Relaxed crystal structures

SrCu4Au8 (I4/mmm), relaxed in r2SCAN:
{"group": "I4/mmm", "cell": {"a": 9.142, "c": 5.291}, "sites": [["Sr", "2a", 0, 0, 0], ["Cu", "8f", 0.25, 0.25, 0.25], ["Au", "8i", 0.3412, 0, 0], ["Au", "8j", 0.2772, 0.5, 0]]}

Cu4Au5 (I4/mmm), relaxed in r2SCAN:
{"group": "I4/mmm", "cell": {"a": 8.486, "c": 3.745}, "sites": [["Cu", "8h", 0.3297, 0.3297, 0], ["Au", "2a", 0, 0, 0], ["Au", "8i", 0.322, 0, 0]]}

LiCu6Au12 (R-3), relaxed in r2SCAN:
{"group": "R-3", "cell": {"a": 12.201, "c": 6.863}, "sites": [["Li", "3a", 0, 0, 0], ["Cu", "18f", 0.0336, 0.2828, 0.3273], ["Au", "18f", 0.0047, 0.1381, 0.6645], ["Au", "18f", 0.0653, 0.5592, 0.6701]]}

Cu3Au4In (I4/mmm), relaxed in r2SCAN:
{"group": "I4/mmm", "cell": {"a": 4.217, "c": 14.144}, "sites": [["Cu", "2a", 0, 0, 0], ["Cu", "4e", 0, 0, 0.2489], ["Au", "8g", 0, 0.5, 0.1338], ["In", "2b", 0, 0, 0.5]]}

Cu3Au4Al (I4/mmm), relaxed in r2SCAN:
{"group": "I4/mmm", "cell": {"a": 4.246, "c": 13.144}, "sites": [["Cu", "2a", 0, 0, 0], ["Cu", "4e", 0, 0, 0.2491], ["Au", "8g", 0, 0.5, 0.1249], ["Al", "2b", 0, 0, 0.5]]}

Cu2Au5In (I4/mmm), relaxed in r2SCAN:
{"group": "I4/mmm", "cell": {"a": 5.731, "c": 8.07}, "sites": [["Cu", "4c", 0, 0.5, 0], ["Au", "2a", 0, 0, 0], ["Au", "8f", 0.25, 0.25, 0.25], ["In", "2b", 0, 0, 0.5]]}

Cu2Au6Ga (P42/mnm), relaxed in r2SCAN:
{"group": "P4_2/mnm", "cell": {"a": 8.289, "c": 4.177}, "sites": [["Cu", "4f", 0.306, 0.306, 0], ["Au", "4g", 0.3647, 0.6353, 0], ["Au", "8i", 0.02, 0.6766, 0], ["Ga", "2a", 0, 0, 0]]}

MgCu3Au4 (I4/mmm), relaxed in r2SCAN:
{"group": "I4/mmm", "cell": {"a": 4.124, "c": 14.258}, "sites": [["Cu", "2a", 0, 0, 0], ["Cu", "4e", 0, 0, 0.2486], ["Au", "8g", 0, 0.5, 0.1292], ["Mg", "2b", 0, 0, 0.5]]}
